Relaxed point defects in Hg2ZnCdTe4 (I-4)

Each is one defect in a periodic cell, named by the atoms that it adds and removes. Nearby atoms may have rearranged, and its site needn't be the most stable one. Unless it was free, the lattice is the bulk crystal's, which may come from another functional.

Te in place of one Cd atom (Cd15Hg32Te65Zn16, charge +2), relaxed in r2SCAN+rVV10:
128
Lattice="12.8114 12.8114 0 -12.8114 12.8114 0 0 12.8114 12.8136" pbc="T T T"
Hg -6.378 6.403 0.001
Hg 0.016 6.401 0.004
Hg 6.394 6.435 0.038
Hg -6.446 12.839 0.002
Zn 3.252 15.985 0.047
Zn -3.205 16.081 0.007
Hg 6.437 12.792 0.054
Hg -0.097 19.331 0.129
Hg 0.137 12.685 0.171
Te -1.684 4.736 1.529
Te -4.697 8.101 1.525
Te 1.709 8.089 1.521
Te -8.082 11.128 1.539
Te 4.72 11.128 1.535
Te -11.098 14.486 1.512
Te -4.695 14.503 1.503
Te 8.12 14.505 1.536
Te -8.09 17.54 1.537
Te 4.735 17.553 1.538
Te -4.693 20.915 1.527
Te -1.677 23.945 1.532
Te -1.696 11.112 1.571
Te 1.715 14.513 1.58
Te -1.676 17.525 1.575
Te 1.72 20.931 1.562
Hg 0.016 3.177 3.131
Cd -3.194 6.407 3.191
Hg 0.041 9.56 3.218
Cd -3.226 12.815 3.21
Cd 3.219 12.79 3.221
Hg -6.386 16.021 3.188
Hg 6.395 15.974 3.187
Cd -9.605 19.218 3.209
Cd -3.219 19.211 3.209
Cd 3.203 19.196 3.216
Hg -6.404 22.391 3.193
Hg -0.015 22.409 3.211
Hg 6.414 22.39 3.195
Cd -3.213 25.596 3.196
Cd 3.192 25.603 3.195
Hg 0.002 15.984 3.268
Te -11.322 17.713 4.841
Te 7.885 17.736 4.832
Te -1.519 27.14 4.823
Te -1.534 7.927 4.878
Te -4.909 11.305 4.868
Te 1.515 11.3 4.877
Te -7.917 14.314 4.85
Te -1.543 14.314 4.886
Te 4.882 14.331 4.877
Te -4.892 17.707 4.883
Te 1.525 17.706 4.884
Te -7.923 20.729 4.876
Te -1.522 20.726 4.872
Te 4.888 20.729 4.866
Te -4.911 24.121 4.862
Te 1.513 24.128 4.89
Hg 9.461 15.904 6.234
Hg -9.518 16.125 6.273
Zn 0.036 6.446 6.39
Hg -3.2 9.641 6.391
Hg 3.225 9.622 6.377
Zn -6.384 12.838 6.426
Zn 0.011 12.821 6.412
Zn 6.392 12.812 6.405
Hg -3.203 16.029 6.407
Hg 3.199 15.997 6.405
Zn -6.383 19.248 6.421
Zn 0.004 19.223 6.408
Zn 6.4 19.226 6.424
Hg -3.245 22.398 6.352
Hg 3.178 22.373 6.382
Zn -0.061 25.619 6.374
Te -1.678 30.558 7.79
Te -1.506 11.3 7.934
Te -4.869 14.337 7.947
Te 1.521 14.337 7.945
Te -7.88 17.693 7.947
Te -1.497 17.694 7.933
Te 4.89 17.697 7.926
Te -11.284 20.759 7.933
Te 7.927 20.762 7.929
Te -7.912 24.097 7.94
Te -1.508 24.054 7.892
Te 4.894 24.087 7.896
Te 1.613 27.096 7.919
Te 1.53 20.721 7.95
Te -4.876 20.75 7.966
Te -4.931 27.161 7.951
Hg -9.544 19.265 9.546
Hg -3.297 25.476 9.469
Cd 0.018 9.629 9.599
Cd -6.372 15.997 9.621
Cd -0.003 16.001 9.611
Cd 6.368 16.034 9.632
Hg -3.19 19.182 9.595
Hg 3.222 19.182 9.624
Cd -6.408 22.419 9.625
Cd -0.024 22.366 9.592
Cd 6.4 22.418 9.609
Hg -9.607 25.595 9.59
Hg 9.618 25.597 9.619
Te -0.003 28.831 9.612
Hg 9.542 19.246 9.664
Hg 3.373 25.5 9.745
Te -1.685 14.504 11.279
Te -4.719 17.536 11.283
Te 1.671 17.532 11.277
Te -8.079 20.909 11.298
Te -1.684 20.89 11.283
Te 4.728 20.902 11.274
Te -11.133 23.949 11.284
Te 1.668 23.892 11.261
Te 8.076 23.944 11.276
Te -4.735 23.952 11.306
Te -1.704 27.192 11.317
Te -8.116 27.319 11.272
Te 4.768 27.325 11.318
Te -4.755 30.352 11.295
Te -1.683 33.748 11.261
Te 1.772 30.478 11.419
Zn -3.191 16.02 12.809
Zn 3.202 16.04 12.809
Zn -9.611 22.447 12.8
Zn -3.18 22.415 12.795
Zn 3.224 22.418 12.807
Zn 9.61 22.45 12.805
Hg 12.797 25.627 12.812

One Zn vacancy (Cd16Hg32Te64Zn15, charge -2), relaxed in r2SCAN+rVV10:
127
Lattice="12.8114 12.8114 0 -12.8114 12.8114 0 0 12.8114 12.8136" pbc="T T T"
Zn -9.606 9.611 0.004
Hg -6.416 12.8 0.011
Hg 6.406 12.81 0.003
Zn -9.631 15.994 0.02
Zn 3.208 16.02 0
Hg -6.409 19.211 0.002
Zn -3.177 22.447 0.023
Hg -0.005 25.613 0.096
Te -1.681 4.727 1.532
Te -4.72 8.089 1.528
Te 1.695 8.092 1.53
Te -1.676 11.138 1.525
Te 4.721 11.126 1.543
Te -4.714 14.497 1.532
Te 1.681 14.485 1.515
Te 8.104 14.497 1.531
Te -8.093 17.524 1.544
Te -1.687 17.531 1.54
Te 4.721 17.543 1.541
Te -4.713 20.907 1.534
Te 1.684 20.903 1.53
Te -8.111 11.137 1.557
Te -11.125 14.504 1.584
Te -1.678 23.922 1.603
Hg -0.016 9.584 3.203
Cd -3.205 12.795 3.199
Cd 3.192 12.809 3.199
Hg -6.446 15.943 3.241
Hg 0.015 15.998 3.205
Hg 6.418 16.003 3.209
Cd -9.644 19.175 3.221
Cd -3.184 19.233 3.222
Cd 3.202 19.224 3.204
Cd 9.594 19.197 3.197
Hg -6.366 22.441 3.245
Hg 6.388 22.393 3.206
Hg 0.167 22.485 3.312
Cd 3.113 25.523 3.279
Cd -3.15 25.696 3.257
Hg -0.151 28.716 3.282
Te -1.533 7.908 4.876
Te -4.905 11.305 4.872
Te 1.517 11.29 4.878
Te -7.999 14.319 4.902
Te -1.529 14.331 4.877
Te 4.885 14.32 4.872
Te -11.312 17.653 4.87
Te -4.894 17.699 4.859
Te 1.515 17.714 4.879
Te 7.926 17.698 4.885
Te -7.938 20.729 4.859
Te 4.866 20.741 4.892
Te -1.518 20.773 4.868
Te -4.835 24.11 4.903
Te 1.351 24.28 5.032
Te -1.398 26.971 4.996
Hg 3.122 22.538 6.248
Hg -3.14 28.705 6.249
Zn 0.002 12.816 6.407
Hg -3.205 16.028 6.421
Hg 3.212 16.018 6.394
Zn -6.402 19.226 6.397
Zn 6.407 19.223 6.411
Zn -0.001 19.272 6.402
Hg -9.604 22.405 6.429
Hg 9.59 22.413 6.391
Zn -6.356 25.637 6.41
Zn 6.36 25.626 6.409
Zn 0.007 31.989 6.4
Hg -3.079 22.493 6.573
Hg 3.093 28.756 6.572
Te -1.32 24.261 7.774
Te 1.365 27.003 7.822
Te -1.516 11.288 7.932
Te -4.889 14.334 7.936
Te 1.524 14.336 7.942
Te -7.918 17.695 7.922
Te -1.499 17.711 7.935
Te 4.898 17.695 7.948
Te -11.3 20.728 7.948
Te -4.877 20.751 7.929
Te 1.524 20.792 7.919
Te -7.901 24.106 7.931
Te 4.853 24.115 7.939
Te -1.51 30.452 7.903
Te 7.927 20.736 7.959
Te -4.837 27.128 7.951
Cd -0.089 22.482 9.528
Hg -3.101 25.428 9.513
Hg 3.114 25.743 9.533
Cd 0.067 28.746 9.547
Cd -0.011 16.004 9.613
Hg -3.205 19.214 9.607
Hg 3.162 19.229 9.578
Cd -6.396 22.408 9.613
Cd 6.373 22.432 9.587
Hg -9.604 25.589 9.614
Hg 9.609 25.617 9.617
Cd -6.381 28.786 9.59
Cd 6.39 28.819 9.604
Hg -3.156 31.968 9.578
Hg 3.209 31.99 9.614
Cd 0.004 35.228 9.614
Te 1.684 23.932 11.225
Te -1.706 27.298 11.224
Te -1.677 14.49 11.296
Te -4.733 17.531 11.27
Te 1.677 17.53 11.28
Te -8.093 20.907 11.278
Te -1.685 20.928 11.262
Te 4.71 20.905 11.277
Te -11.145 23.945 11.296
Te -4.728 23.944 11.282
Te 8.083 23.927 11.278
Te -8.095 27.313 11.28
Te 4.719 27.309 11.282
Te -4.721 30.337 11.276
Te 1.668 30.323 11.273
Te -1.69 33.717 11.278
Hg -0.006 25.618 12.727
Zn -3.203 16.026 12.81
Hg -0.01 19.225 12.806
Zn -3.206 22.425 12.811
Zn 3.182 22.447 12.793
Zn -3.178 28.804 12.792
Hg 0.002 32.019 12.812
Hg 6.403 32.025 12.811

One Cd vacancy (Cd15Hg32Te64Zn16, charge -2), relaxed in r2SCAN+rVV10:
127
Lattice="12.8114 12.8114 0 -12.8114 12.8114 0 0 12.8114 12.8136" pbc="T T T"
Zn -3.201 3.217 0.002
Hg -0.018 6.414 0.012
Zn -9.6 9.607 0.001
Zn -3.205 9.642 0
Hg -6.39 12.807 0.002
Zn -9.605 16.017 0.003
Hg 0.016 25.617 0.017
Te -4.715 8.095 1.519
Te 1.696 8.095 1.534
Te -8.088 11.138 1.536
Te 4.722 11.139 1.53
Te -1.666 11.165 1.508
Te -11.121 14.507 1.546
Te -4.685 14.504 1.502
Te 1.695 14.487 1.482
Te 8.09 14.492 1.521
Te -8.081 17.538 1.533
Te -1.68 17.545 1.497
Te 4.707 17.545 1.528
Te -4.712 20.892 1.521
Te 1.683 20.884 1.503
Te -1.681 23.937 1.543
Te -1.677 4.717 1.556
Hg 0.002 15.99 3.132
Hg -0.022 9.596 3.203
Cd -3.21 12.798 3.193
Cd 3.174 12.816 3.188
Hg -6.41 15.96 3.204
Hg 6.409 16.015 3.204
Cd -9.627 19.185 3.22
Cd -3.188 19.192 3.191
Cd 3.194 19.223 3.2
Cd 9.59 19.211 3.206
Hg -6.404 22.399 3.206
Hg 0.032 22.399 3.213
Hg 6.407 22.404 3.206
Cd -3.192 25.632 3.218
Cd 3.206 25.618 3.218
Hg 0.007 28.807 3.283
Te -1.539 7.915 4.882
Te -4.893 11.304 4.879
Te 1.517 11.287 4.884
Te -7.969 14.35 4.91
Te -1.521 14.333 4.862
Te 4.877 14.328 4.874
Te -11.285 17.701 4.923
Te -4.899 17.701 4.869
Te 1.501 17.703 4.862
Te 7.937 17.696 4.897
Te -7.941 20.732 4.884
Te -1.528 20.742 4.883
Te 4.877 20.743 4.884
Te -4.881 24.106 4.884
Te 1.514 24.14 4.902
Te -1.538 27.139 4.919
Zn -0.004 12.817 6.404
Hg -3.212 16 6.401
Hg 3.203 16.033 6.403
Zn -6.432 19.194 6.43
Zn 0.008 19.231 6.411
Zn 6.425 19.236 6.411
Hg 3.208 22.442 6.418
Hg 9.593 22.407 6.417
Zn 6.385 25.631 6.402
Zn -6.377 25.654 6.428
Hg -9.645 22.382 6.464
Hg -3.161 22.457 6.468
Zn 0.093 25.718 6.496
Hg -3.09 28.961 6.535
Zn -0.084 31.978 6.465
Hg 3.065 28.677 6.564
Te -1.501 11.282 7.941
Te -4.898 14.337 7.949
Te 1.522 14.337 7.944
Te -7.973 17.691 7.931
Te -1.515 17.697 7.936
Te 4.906 17.704 7.942
Te -4.887 20.736 7.941
Te -7.912 24.11 7.935
Te -4.834 27.154 7.941
Te -11.297 20.682 7.981
Te 7.944 20.722 7.973
Te 1.509 20.761 7.957
Te 4.873 24.137 7.961
Te -1.508 24.172 7.976
Te -1.265 30.331 8.1
Te 1.248 27.351 8.17
Hg 3.037 25.698 9.462
Hg -3.048 31.913 9.475
Cd -0.003 16.008 9.612
Hg -3.207 19.201 9.627
Hg 3.202 19.209 9.604
Cd -6.409 22.41 9.618
Cd 6.398 22.418 9.601
Cd 0.005 22.472 9.627
Hg -9.6 25.607 9.626
Hg 9.609 25.6 9.6
Cd -6.362 28.813 9.599
Cd 6.348 28.824 9.594
Cd -0.017 35.175 9.622
Hg 3.108 31.862 9.75
Hg -3.102 25.759 9.765
Te -1.48 27.573 11.063
Te 1.501 30.088 11.105
Te 4.659 27.306 11.239
Te -4.672 30.347 11.241
Te -1.684 14.497 11.285
Te -4.746 17.52 11.274
Te 1.673 17.536 11.285
Te -8.119 20.891 11.259
Te -1.687 20.925 11.278
Te 4.716 20.91 11.284
Te -11.14 23.927 11.275
Te 8.086 23.936 11.285
Te -4.709 23.962 11.255
Te 1.666 23.992 11.294
Te -8.079 27.326 11.277
Te -1.674 33.659 11.291
Hg -0.151 25.755 12.674
Zn -3.117 28.754 12.718
Zn 3.149 28.913 12.738
Hg 0.142 31.896 12.694
Zn 3.179 22.452 12.791
Hg 6.365 25.658 12.762
Hg -6.374 31.989 12.767
Hg 6.385 32.036 12.806
Zn -3.174 35.208 12.79

One Hg vacancy (Cd16Hg31Te64Zn16, charge -2), relaxed in r2SCAN+rVV10:
127
Lattice="12.8114 12.8114 0 -12.8114 12.8114 0 0 12.8114 12.8136" pbc="T T T"
Hg -6.402 6.413 0.003
Zn 3.186 9.593 0.012
Hg -6.421 12.812 -0.001
Hg 6.439 12.838 0.045
Hg -6.434 19.183 0.046
Zn -3.177 22.449 0.016
Zn -3.133 3.317 0.063
Hg -0.167 6.275 0.139
Zn -9.696 15.908 0.078
Hg -12.645 12.948 0.162
Te 1.681 8.036 1.503
Te -4.693 8.078 1.535
Te -1.679 11.127 1.538
Te 4.72 11.13 1.535
Te -4.724 14.508 1.535
Te 1.687 14.493 1.523
Te 8.154 14.502 1.548
Te -1.678 17.541 1.531
Te 4.735 17.53 1.549
Te -4.705 20.905 1.527
Te 1.693 20.917 1.536
Te -1.672 23.997 1.519
Te -8.113 11.159 1.552
Te -8.143 17.529 1.554
Te -1.535 4.49 1.734
Te -11.299 14.746 1.765
Cd -3.143 6.287 3.097
Cd -9.69 12.921 3.098
Hg 0.012 9.529 3.187
Hg -6.405 9.592 3.186
Cd -3.209 12.808 3.191
Cd 3.198 12.804 3.21
Hg -6.473 15.982 3.212
Hg 0.003 15.998 3.204
Hg 6.478 16.01 3.221
Cd -3.2 19.212 3.209
Cd 3.202 19.211 3.195
Hg -6.396 22.407 3.218
Hg -0.009 22.469 3.192
Cd -9.721 19.138 3.288
Cd -3.082 25.697 3.301
Te -1.255 27.317 4.62
Te -11.524 17.552 4.672
Te -1.527 7.869 4.842
Te 1.519 24.16 4.847
Te -4.891 11.301 4.872
Te 1.505 11.29 4.862
Te -7.988 14.333 4.889
Te -1.53 14.332 4.876
Te 4.892 14.331 4.866
Te -4.903 17.703 4.86
Te 1.522 17.701 4.878
Te 7.983 17.692 4.89
Te -7.951 20.719 4.851
Te -1.517 20.748 4.863
Te 4.884 20.731 4.873
Te -4.864 24.142 4.856
Hg -3.046 28.648 6.241
Hg -9.743 16.164 6.258
Zn -12.704 19.166 6.327
Zn -0.094 25.718 6.306
Hg -3.176 9.572 6.366
Zn -6.427 12.837 6.387
Zn 0.01 12.818 6.41
Hg -3.216 16.031 6.412
Hg 3.215 15.997 6.42
Zn -6.416 19.233 6.399
Zn -0.002 19.231 6.404
Zn 6.434 19.198 6.384
Hg -9.605 22.411 6.402
Hg -3.204 22.439 6.404
Hg 3.174 22.449 6.364
Zn -6.382 25.634 6.413
Te -1.518 11.289 7.928
Te -4.884 14.331 7.946
Te -7.934 17.682 7.897
Te -1.503 17.701 7.943
Te 4.901 17.703 7.94
Te -11.289 20.741 7.939
Te -4.885 20.747 7.936
Te 1.528 20.742 7.939
Te 7.937 20.732 7.938
Te -7.914 24.109 7.931
Te -1.495 24.13 7.907
Te 4.889 24.106 7.932
Te -4.852 27.18 7.907
Te 1.517 27.164 7.887
Te -1.501 30.493 7.866
Te 1.516 14.337 7.963
Hg -3.155 12.831 9.648
Cd -6.42 16.021 9.601
Hg -9.592 19.194 9.591
Hg -3.198 19.213 9.623
Hg 3.167 19.156 9.644
Cd -12.806 22.422 9.612
Cd -6.408 22.416 9.611
Cd -0.019 22.41 9.599
Cd 6.403 22.408 9.609
Hg -9.604 25.592 9.634
Hg -3.211 25.607 9.581
Hg 3.167 25.642 9.576
Cd -6.398 28.805 9.606
Cd -0.006 28.821 9.554
Hg -3.159 31.961 9.573
Cd -0.006 16.01 9.654
Te -1.668 14.507 11.337
Te -4.727 17.538 11.285
Te 1.653 17.526 11.336
Te -8.098 20.915 11.282
Te -1.672 20.894 11.298
Te 4.717 20.893 11.285
Te -4.728 23.946 11.28
Te 1.677 23.934 11.27
Te 8.087 23.944 11.284
Te -11.166 23.966 11.312
Te -8.107 27.323 11.291
Te -1.687 27.322 11.259
Te 4.721 27.307 11.284
Te -4.731 30.347 11.284
Te 1.673 30.336 11.265
Te -1.692 33.716 11.273
Zn -3.2 22.421 12.803
Zn -9.612 22.45 12.808
Hg -0.017 25.618 12.796
Zn -3.203 28.826 12.807
Zn 3.208 28.84 12.811
Hg 0.016 32.039 12.808
